Relaxed crystal structures

MgCuAs (P4/nmm), relaxed in HSE06:
{"group": "P4/nmm", "origin": 2, "cell": {"a": 3.967, "c": 6.322}, "sites": [["Mg", "2c", 0.25, 0.25, 0.3244], ["Cu", "2a", 0.75, 0.25, 0], ["As", "2c", 0.25, 0.25, 0.7456]]}

CsCuSe (Cmcm), relaxed in HSE06:
{"group": "Cmcm", "cell": {"a": 7.374, "b": 8.881, "c": 6.616}, "sites": [["Cs", "4c", 0, 0.6391, 0.25], ["Cu", "4a", 0, 0, 0], ["Se", "4c", 0, 0.1761, 0.25]]}

CsCuSe (Cmcm), relaxed in HSE06:
{"group": "Cmcm", "cell": {"a": 7.2, "b": 12.463, "c": 5.81}, "sites": [["Cs", "4c", 0, 0.6912, 0.25], ["Cu", "4a", 0, 0, 0], ["Se", "4c", 0, 0.1405, 0.25]]}

CsCuS (Cmcm), relaxed in HSE06:
{"group": "Cmcm", "cell": {"a": 6.941, "b": 11.997, "c": 5.63}, "sites": [["Cs", "4c", 0, 0.6921, 0.25], ["Cu", "4a", 0, 0, 0], ["S", "4c", 0, 0.1359, 0.25]]}

CsCuS (Cmcm), relaxed in HSE06:
{"group": "Cmcm", "cell": {"a": 5.355, "b": 14.997, "c": 5.177}, "sites": [["Cs", "4c", 0, 0.3507, 0.25], ["Cu", "4a", 0, 0, 0], ["S", "4c", 0, 0.1153, 0.25]]}

TlCuSe (P4/nmm), relaxed in HSE06:
{"group": "P4/nmm", "origin": 2, "cell": {"a": 4.118, "c": 8.581}, "sites": [["Tl", "2c", 0.25, 0.25, 0.3244], ["Cu", "2a", 0.75, 0.25, 0], ["Se", "2c", 0.25, 0.25, 0.8266]]}
